Relaxed structures from a DFT study of Zr(NMe2)4 adsorbed on bare Ru(0001)

They can include metastable forms and reference structures, such as a clean host or a free molecule. Learned potentials proposed many of the starting structures, and made any amorphous part.

A slab (C8H24N4Ru64Zr), relaxed in r2SCAN+rVV10 with the first 32 atoms held:
101
Lattice="10.788 0 0 -5.394 9.3427 0 0 0 30" pbc="T T F"
Ru 0 1.557 5
Ru 2.697 1.557 5
Ru 5.394 1.557 5
Ru 8.091 1.557 5
Ru -1.349 3.893 5
Ru 1.349 3.893 5
Ru 4.045 3.893 5
Ru 6.743 3.893 5
Ru -2.697 6.229 5
Ru 0 6.229 5
Ru 2.697 6.229 5
Ru 5.394 6.229 5
Ru -4.045 8.564 5
Ru -1.349 8.564 5
Ru 1.349 8.564 5
Ru 4.045 8.564 5
Ru 1.349 0.779 7.126
Ru 4.045 0.779 7.126
Ru 6.743 0.779 7.126
Ru 9.44 0.779 7.126
Ru 0 3.114 7.126
Ru 2.697 3.114 7.126
Ru 5.394 3.114 7.126
Ru 8.091 3.114 7.126
Ru -1.349 5.45 7.126
Ru 1.349 5.45 7.126
Ru 4.045 5.45 7.126
Ru 6.743 5.45 7.126
Ru -2.697 7.786 7.126
Ru 0 7.786 7.126
Ru 2.697 7.786 7.126
Ru 5.394 7.786 7.126
Ru 0.022 1.564 9.248
Ru 2.693 1.566 9.25
Ru 5.404 1.552 9.235
Ru 8.098 1.552 9.235
Ru -1.324 3.89 9.247
Ru 4.036 3.892 9.249
Ru 6.75 3.886 9.249
Ru -2.689 6.224 9.242
Ru 0.015 6.209 9.247
Ru 2.702 6.207 9.248
Ru 5.404 6.224 9.239
Ru -4.036 8.558 9.24
Ru -1.338 8.561 9.25
Ru 1.357 8.56 9.235
Ru 4.051 8.561 9.245
Ru 1.357 3.888 9.293
Ru 1.346 0.741 11.278
Ru 9.43 0.75 11.275
Ru 4.057 0.759 11.279
Ru 6.754 0.772 11.279
Ru 5.418 3.115 11.278
Ru 8.077 3.11 11.277
Ru -1.369 5.461 11.274
Ru 4.077 5.471 11.278
Ru 6.749 5.471 11.277
Ru -2.712 7.77 11.277
Ru -0.003 7.8 11.277
Ru 2.717 7.808 11.275
Ru 5.412 7.775 11.278
Ru -0.087 3.051 11.443
Ru 1.36 5.557 11.444
Ru 2.79 3.061 11.461
H 4.16 0.866 13.477
H 5.374 2.992 13.496
H 8.169 2.958 13.526
H 0.159 7.789 13.523
N -0.496 2.823 13.612
N 3.254 2.793 13.623
N 1.348 6.025 13.613
H 9.468 0.862 13.7
H 2.625 7.726 13.699
H 2.413 0.851 13.822
Zr 1.384 3.872 13.815
H -1.787 4.5 13.816
H 4.498 4.503 13.829
H -0.752 6.293 13.812
H 0.433 0.931 13.88
H 3.449 6.178 13.885
C 3.336 1.393 14.024
C -1.748 3.433 14.042
C 4.498 3.433 14.035
C 0.188 6.798 14.04
C -0.489 1.456 14.134
C 2.531 6.71 14.136
H 3.589 1.296 15.09
H 4.697 3.269 15.103
H 8.872 3.278 15.117
H 0.235 7.022 15.115
H -0.615 1.462 15.227
H 2.46 6.82 15.228
H -0.341 4.874 15.845
N 1.486 3.809 15.923
H 3.232 2.783 16.473
C 0.366 4.46 16.572
C 2.377 3.282 16.925
H -0.203 3.765 17.211
H 0.689 5.295 17.215
H 1.871 2.55 17.577
H 2.765 4.075 17.586

A slab (C8H24N4Ru64Zr), relaxed in r2SCAN+rVV10 with the first 32 atoms held:
101
Lattice="10.788 0 0 -5.394 9.3427 0 0 0 30" pbc="T T F"
Ru 0 1.557 5
Ru 2.697 1.557 5
Ru 5.394 1.557 5
Ru 8.091 1.557 5
Ru -1.349 3.893 5
Ru 1.349 3.893 5
Ru 4.045 3.893 5
Ru 6.743 3.893 5
Ru -2.697 6.229 5
Ru 0 6.229 5
Ru 2.697 6.229 5
Ru 5.394 6.229 5
Ru -4.045 8.564 5
Ru -1.349 8.564 5
Ru 1.349 8.564 5
Ru 4.045 8.564 5
Ru 1.349 0.779 7.126
Ru 4.045 0.779 7.126
Ru 6.743 0.779 7.126
Ru 9.44 0.779 7.126
Ru 0 3.114 7.126
Ru 2.697 3.114 7.126
Ru 5.394 3.114 7.126
Ru 8.091 3.114 7.126
Ru -1.349 5.45 7.126
Ru 1.349 5.45 7.126
Ru 4.045 5.45 7.126
Ru 6.743 5.45 7.126
Ru -2.697 7.786 7.126
Ru 0 7.786 7.126
Ru 2.697 7.786 7.126
Ru 5.394 7.786 7.126
Ru 0.016 1.548 9.237
Ru 2.699 1.545 9.236
Ru -1.34 3.895 9.236
Ru 1.358 3.889 9.236
Ru 4.056 3.896 9.234
Ru 6.751 3.895 9.235
Ru 0.002 6.221 9.236
Ru 2.712 6.22 9.237
Ru -1.346 8.557 9.232
Ru 4.06 8.557 9.234
Ru 5.403 1.552 9.255
Ru 8.099 1.552 9.253
Ru -2.704 6.234 9.27
Ru 5.417 6.23 9.267
Ru -4.034 8.543 9.271
Ru 1.357 8.559 9.256
Ru 1.354 0.817 11.278
Ru 4.059 0.803 11.281
Ru 6.755 0.781 11.281
Ru 9.433 0.803 11.273
Ru 0.018 3.123 11.279
Ru 2.686 3.123 11.277
Ru 5.385 3.088 11.279
Ru 8.112 3.089 11.273
Ru -1.312 5.424 11.274
Ru 1.353 5.427 11.278
Ru 4.015 5.427 11.275
Ru 0.027 7.776 11.276
Ru 2.681 7.782 11.277
Ru 6.75 5.362 11.442
Ru 5.332 7.831 11.436
Ru -2.627 7.822 11.471
H 4.166 0.667 13.516
H 5.543 3.124 13.547
H -0.022 7.898 13.499
H 2.792 7.965 13.529
N 6.737 4.884 13.622
N -2.14 8.089 13.638
N 4.915 8.083 13.617
H 9.481 0.7 13.696
H 7.991 3.169 13.719
H 0.449 0.637 13.848
H 2.419 0.689 13.844
H 4.635 4.627 13.811
H -0.892 6.378 13.805
H 3.612 6.416 13.82
Zr -4.008 7.027 13.847
H -1.95 4.707 13.875
C -0.893 7.444 14.033
C 3.657 7.482 14.045
C 3.338 0.142 14.052
C 10.321 0.113 14.123
C 5.571 4.12 14.051
C 7.916 4.19 14.142
H 3.576 0.228 15.122
H 5.61 3.911 15.13
H -0.69 7.585 15.103
H 3.49 7.639 15.121
H 10.211 0.121 15.217
H 7.854 4.097 15.237
H 5.044 6.065 15.866
N -3.895 7.091 15.951
H -2.12 8.064 16.504
C 5.757 6.464 16.596
C -2.989 7.59 16.955
H 6.06 5.622 17.239
H 5.2 7.172 17.232
H -2.624 6.783 17.612
H -3.474 8.334 17.609

The free adsorbate (C8H24N4Zr), relaxed in r2SCAN+rVV10:
37
C8H24N4Zr
Zr 0.017 -0.023 -0.045
C 2.926 -0.332 -0.359
N 1.694 -1.005 -0.712
C 1.914 -2.195 -1.495
H 3.58 -0.961 0.263
H 3.503 -0.031 -1.247
H 2.72 0.584 0.212
H 2.436 -1.973 -2.439
H 0.963 -2.668 -1.745
H 2.528 -2.932 -0.955
C -0.493 3.066 0.075
N 0.043 1.943 -0.661
C 0.731 2.363 -1.862
H -1.224 3.631 -0.524
H -0.996 2.728 0.984
H 0.295 3.774 0.375
H 1.148 1.501 -2.391
H 1.561 3.053 -1.641
H 0.055 2.883 -2.557
C -1.899 -2.234 -0.342
N -1.674 -0.886 -0.824
C -2.743 -0.416 -1.67
H -1.082 -2.551 0.321
H -1.95 -2.964 -1.164
H -2.832 -2.318 0.235
H -2.541 0.603 -2.003
H -2.864 -1.048 -2.563
H -3.711 -0.418 -1.145
C -1.372 0.176 2.662
N -0.104 -0.088 2.017
C 0.925 -0.431 2.971
H -2.147 0.397 1.92
H -1.721 -0.685 3.253
H -1.315 1.037 3.347
H 1.869 -0.638 2.463
H 1.102 0.383 3.691
H 0.66 -1.325 3.556

A slab (C8H24N4Ru64Zr), relaxed in rev-vdW-DF2 with the first 32 atoms held:
101
Lattice="10.8452 0 0 -5.4226 9.3922 0 0 0 30.159" pbc="T T F"
Ru 0 1.565 5.027
Ru 2.711 1.565 5.027
Ru 5.423 1.565 5.027
Ru 8.134 1.565 5.027
Ru -1.356 3.914 5.027
Ru 1.356 3.914 5.027
Ru 4.066 3.914 5.027
Ru 6.779 3.914 5.027
Ru -2.711 6.262 5.027
Ru 0 6.262 5.027
Ru 2.711 6.262 5.027
Ru 5.423 6.262 5.027
Ru -4.066 8.609 5.027
Ru -1.356 8.609 5.027
Ru 1.356 8.609 5.027
Ru 4.066 8.609 5.027
Ru 1.356 0.783 7.164
Ru 4.066 0.783 7.164
Ru 6.779 0.783 7.164
Ru 9.49 0.783 7.164
Ru 0 3.131 7.164
Ru 2.711 3.131 7.164
Ru 5.423 3.131 7.164
Ru 8.134 3.131 7.164
Ru -1.356 5.479 7.164
Ru 1.356 5.479 7.164
Ru 4.066 5.479 7.164
Ru 6.779 5.479 7.164
Ru -2.711 7.827 7.164
Ru 0 7.827 7.164
Ru 2.711 7.827 7.164
Ru 5.423 7.827 7.164
Ru 0.02 1.573 9.297
Ru 2.706 1.575 9.299
Ru 5.43 1.561 9.282
Ru 8.141 1.561 9.281
Ru -1.332 3.911 9.296
Ru 1.363 3.909 9.344
Ru 4.056 3.913 9.299
Ru 6.785 3.907 9.295
Ru 0.014 6.242 9.296
Ru 2.714 6.24 9.297
Ru -2.703 6.257 9.289
Ru 5.43 6.256 9.287
Ru -4.059 8.606 9.287
Ru -1.347 8.607 9.295
Ru 1.362 8.606 9.281
Ru 4.072 8.607 9.291
Ru 1.353 0.747 11.341
Ru 4.081 0.76 11.336
Ru 6.788 0.777 11.341
Ru 9.477 0.753 11.333
Ru 5.448 3.13 11.336
Ru 8.116 3.125 11.335
Ru -1.376 5.491 11.337
Ru 4.097 5.498 11.341
Ru 6.783 5.497 11.338
Ru -2.724 7.812 11.338
Ru -0.004 7.845 11.335
Ru 5.438 7.818 11.339
Ru 2.729 7.852 11.333
Ru -0.088 3.068 11.512
Ru 2.804 3.077 11.529
Ru 1.366 5.585 11.513
H 4.163 0.864 13.557
H 5.396 3.005 13.564
H 8.221 2.983 13.602
H 0.169 7.814 13.624
N -0.493 2.836 13.689
N 3.266 2.806 13.706
N 1.367 6.046 13.693
H 9.519 0.869 13.786
H 2.649 7.755 13.786
H 2.407 0.861 13.908
Zr 1.392 3.888 13.895
H -1.779 4.53 13.897
H 4.517 4.524 13.92
H -0.742 6.306 13.908
H 0.44 0.935 13.957
H 3.481 6.195 13.951
C 3.34 1.401 14.111
C 4.518 3.445 14.118
C -1.746 3.455 14.125
C 0.204 6.815 14.138
C -0.486 1.466 14.218
C 2.558 6.727 14.217
H 3.595 1.303 15.185
H 4.725 3.269 15.192
H 8.932 3.296 15.208
H 0.261 7.028 15.224
H -0.605 1.478 15.32
H 2.493 6.824 15.32
N 1.453 3.839 16.017
H -0.387 4.905 15.993
H 3.226 2.811 16.532
C 0.338 4.473 16.7
C 2.365 3.299 17.002
H -0.218 3.755 17.34
H 0.675 5.298 17.364
H 1.868 2.547 17.652
H 2.756 4.09 17.677

A slab (C8H24N4Ru64Zr), relaxed in vdW-DF2 with the first 32 atoms held:
101
Lattice="11.1785 0 0 -5.5893 9.6809 0 0 0 31.086" pbc="T T F"
Ru 0 1.613 5.181
Ru 2.795 1.613 5.181
Ru 5.589 1.613 5.181
Ru 8.384 1.613 5.181
Ru -1.398 4.034 5.181
Ru 1.398 4.034 5.181
Ru 4.191 4.034 5.181
Ru 6.987 4.034 5.181
Ru -2.795 6.455 5.181
Ru 0 6.455 5.181
Ru 2.795 6.455 5.181
Ru 5.589 6.455 5.181
Ru -4.191 8.874 5.181
Ru -1.398 8.874 5.181
Ru 1.398 8.874 5.181
Ru 4.191 8.874 5.181
Ru 1.398 0.807 7.384
Ru 4.191 0.807 7.384
Ru 6.987 0.807 7.384
Ru 9.782 0.807 7.384
Ru 0 3.227 7.384
Ru 2.795 3.227 7.384
Ru 5.589 3.227 7.384
Ru 8.384 3.227 7.384
Ru -1.398 5.647 7.384
Ru 1.398 5.647 7.384
Ru 4.191 5.647 7.384
Ru 6.987 5.647 7.384
Ru -2.795 8.068 7.384
Ru 0 8.068 7.384
Ru 2.795 8.068 7.384
Ru 5.589 8.068 7.384
Ru 0.02 1.629 9.587
Ru 2.787 1.631 9.588
Ru 5.594 1.611 9.557
Ru 8.393 1.611 9.557
Ru -1.368 4.03 9.585
Ru 4.174 4.032 9.588
Ru 6.992 4.029 9.574
Ru 0.018 6.431 9.584
Ru 2.792 6.43 9.587
Ru -2.788 6.45 9.572
Ru 5.596 6.45 9.572
Ru -4.185 8.87 9.572
Ru -1.39 8.872 9.575
Ru 1.404 8.868 9.557
Ru 4.197 8.872 9.572
Ru 1.404 4.03 9.652
Ru 1.398 0.772 11.685
Ru 4.215 0.785 11.668
Ru 6.992 0.804 11.68
Ru 9.763 0.776 11.669
Ru 5.62 3.219 11.667
Ru 8.357 3.22 11.668
Ru -1.421 5.66 11.68
Ru 4.222 5.665 11.685
Ru 6.992 5.66 11.683
Ru -2.803 8.057 11.684
Ru -0.007 8.095 11.668
Ru 2.813 8.099 11.669
Ru 5.6 8.061 11.684
Ru -0.099 3.159 11.909
Ru 2.896 3.169 11.923
Ru 1.407 5.768 11.909
H 4.211 0.976 14.229
N -0.473 2.936 14.216
H 5.457 3.135 14.222
H 8.57 3.104 14.233
N 1.406 6.205 14.216
H 0.191 7.97 14.231
N 3.324 2.928 14.268
H 9.862 0.973 14.405
Zr 1.429 4.018 14.416
H -0.708 6.467 14.448
H 2.685 7.918 14.403
H 0.442 1.015 14.462
H 2.464 0.978 14.472
H -1.759 4.634 14.453
H 4.582 4.648 14.464
H 3.527 6.373 14.468
C 3.38 1.509 14.719
C -1.728 3.574 14.701
C 4.581 3.589 14.714
C 0.225 6.971 14.699
C -0.454 1.551 14.769
C 2.614 6.883 14.771
H 3.546 1.448 15.803
H -1.828 3.45 15.787
H 4.721 3.478 15.797
H 0.278 7.119 15.785
H -0.495 1.583 15.867
H 2.562 6.906 15.868
N 1.423 4.026 16.577
H -0.43 5.087 16.614
H 3.211 3.005 17.102
C 0.309 4.669 17.297
C 2.361 3.491 17.572
H 0.664 5.49 17.941
H -0.215 3.952 17.95
H 1.872 2.751 18.227
H 2.751 4.288 18.226
